Relaxed crystal structures

PbPr3Mn4O12 (Pm), relaxed in r2SCAN:
{"group": "Pm", "cell": {"a": 5.513, "b": 7.738, "c": 5.473, "beta": 90.21}, "sites": [["Pb", "1a", 0.0005, 0, 0.0025], ["Pr", "1a", 0.4865, 0, 0.4893], ["Pr", "1b", 0.4929, 0.5, 0.5294], ["Pr", "1b", 0.9867, 0.5, 0.0327], ["Mn", "2c", 0.4941, 0.2502, 0.0096], ["Mn", "2c", 0.9933, 0.2498, 0.5128], ["O", "1a", 0.5448, 0, 0.0248], ["O", "1a", 0.9265, 0, 0.5089], ["O", "1b", 0.0547, 0.5, 0.5077], ["O", "1b", 0.4263, 0.5, 1], ["O", "2c", 0.2342, 0.2274, 0.2496], ["O", "2c", 0.273, 0.2225, 0.7324], ["O", "2c", 0.7262, 0.2905, 0.2785], ["O", "2c", 0.7584, 0.2911, 0.7764]]}

CoMnO2 (R-3m), relaxed in r2SCAN:
{"group": "R-3m", "cell": {"a": 3.054, "c": 14.931}, "sites": [["Mn", "3a", 0, 0, 0], ["Co", "3b", 0, 0, 0.5], ["O", "6c", 0, 0, 0.2477]]}

BaLa2Mn2O7 (I4/mmm), relaxed in r2SCAN:
{"group": "I4/mmm", "cell": {"a": 3.934, "c": 20.639}, "sites": [["Ba", "2b", 0, 0, 0.5], ["La", "4e", 0, 0, 0.3185], ["Mn", "4e", 0, 0, 0.0974], ["O", "2a", 0, 0, 0], ["O", "8g", 0, 0.5, 0.1049], ["O", "4e", 0, 0, 0.2046]]}

La2MnO4 (I4/mmm), relaxed in r2SCAN:
{"group": "I4/mmm", "cell": {"a": 3.91, "c": 12.852}, "sites": [["La", "4e", 0, 0, 0.3583], ["Mn", "2a", 0, 0, 0], ["O", "4c", 0, 0.5, 0], ["O", "4e", 0, 0, 0.1801]]}

CoMn7O8 (F-43m), relaxed in r2SCAN:
{"group": "F-43m", "cell": {"a": 9.308}, "sites": [["Co", "4a", 0, 0, 0], ["Mn", "4b", 0.5, 0.5, 0.5], ["Mn", "24g", 0.0015, 0.25, 0.25], ["O", "16e", 0.1223, 0.1223, 0.1223], ["O", "16e", 0.6255, 0.6255, 0.6255]]}

CoMn2Rh3O8 (R-3m), relaxed in r2SCAN:
{"group": "R-3m", "cell": {"a": 6.055, "c": 14.477}, "sites": [["Co", "3a", 0, 0, 0], ["Rh", "9d", 0.5, 0, 0.5], ["Mn", "6c", 0, 0, 0.3779], ["O", "6c", 0, 0, 0.2389], ["O", "18h", 0.1459, 0.8541, 0.0822]]}

CoMn2V3O8 (R-3m), relaxed in r2SCAN:
{"group": "R-3m", "cell": {"a": 5.926, "c": 14.861}, "sites": [["Co", "3a", 0, 0, 0], ["V", "9d", 0.5, 0, 0.5], ["Mn", "6c", 0, 0, 0.3747], ["O", "6c", 0, 0, 0.2394], ["O", "18h", 0.1532, 0.8468, 0.0921]]}

Mn2FeV3O8 (R3m), relaxed in BEEF-vdW:
{"group": "R3m", "cell": {"a": 6.01, "c": 14.911}, "sites": [["Mn", "3a", 0, 0, 0], ["Mn", "3a", 0, 0, 0.2488], ["Fe", "3a", 0, 0, 0.6007], ["V", "9b", 0.174, 0.826, 0.4518], ["O", "3a", 0, 0, 0.3854], ["O", "3a", 0, 0, 0.8613], ["O", "9b", 0.1485, 0.8515, 0.705], ["O", "9b", 0.173, 0.827, 0.1906]]}

Mn3Al3O8 (C2/m), relaxed in HSE06:
{"group": "C2/m", "cell": {"a": 10.094, "b": 5.756, "c": 5.794, "beta": 122.86}, "sites": [["Mn", "2a", 0, 0, 0], ["Mn", "4i", 0.376, 0, 0.1174], ["Al", "2c", 0, 0, 0.5], ["Al", "4f", 0.25, 0.25, 0.5], ["O", "4i", 0.2267, 0, 0.7012], ["O", "4i", 0.2553, 0, 0.297], ["O", "8j", 0.0211, 0.2199, 0.271]]}

Mn3V3O8 (P-1), relaxed in r2SCAN:
{"group": "P-1", "cell": {"a": 6.011, "b": 5.971, "c": 5.924, "alpha": 117.86, "beta": 119, "gamma": 59.14}, "sites": [["Mn", "1a", 0, 0, 0], ["Mn", "2i", 0.3781, 0.38, 0.1201], ["V", "1b", 0, 0, 0.5], ["V", "1g", 0, 0.5, 0.5], ["V", "1f", 0.5, 0, 0.5], ["O", "2i", 0.23, 0.2292, 0.7154], ["O", "2i", 0.2506, 0.2588, 0.2845], ["O", "2i", 0.793, 0.2373, 0.256], ["O", "2i", 0.2454, 0.7919, 0.255]]}

Mn3V3O8 (P1), relaxed in r2SCAN:
{"group": "P1", "cell": {"a": 5.965, "b": 5.991, "c": 10.397, "alpha": 74.31, "beta": 73.8, "gamma": 60.51}, "sites": [["Mn", "1a", 0, 0, 0], ["Mn", "1a", 0.0014, 0.5066, 0.0002], ["Mn", "1a", 0.0648, 0.0704, 0.3043], ["Mn", "1a", 0.4501, 0.4362, 0.1896], ["Mn", "1a", 0.4992, 0.0034, 0.9976], ["Mn", "1a", 0.9283, 0.9414, 0.6918], ["V", "1a", 0.238, 0.2587, 0.7396], ["V", "1a", 0.4967, 0.5063, 0.4976], ["V", "1a", 0.4977, 0.0056, 0.498], ["V", "1a", 0.5505, 0.5704, 0.808], ["V", "1a", 0.7605, 0.753, 0.2507], ["V", "1a", 0.9985, 0.5038, 0.4995], ["O", "1a", 0.1124, 0.1526, 0.0963], ["O", "1a", 0.1119, 0.64, 0.1302], ["O", "1a", 0.1379, 0.6, 0.6187], ["O", "1a", 0.1401, 0.1433, 0.6111], ["O", "1a", 0.346, 0.3839, 0.8643], ["O", "1a", 0.3499, 0.908, 0.8603], ["O", "1a", 0.3596, 0.3772, 0.3944], ["O", "1a", 0.4015, 0.8569, 0.3832], ["O", "1a", 0.5939, 0.154, 0.6136], ["O", "1a", 0.6284, 0.6304, 0.6122], ["O", "1a", 0.6647, 0.0825, 0.1312], ["O", "1a", 0.6687, 0.6309, 0.1274], ["O", "1a", 0.8543, 0.8638, 0.3866], ["O", "1a", 0.8566, 0.4124, 0.3795], ["O", "1a", 0.8721, 0.3791, 0.8616], ["O", "1a", 0.8894, 0.8565, 0.897]]}
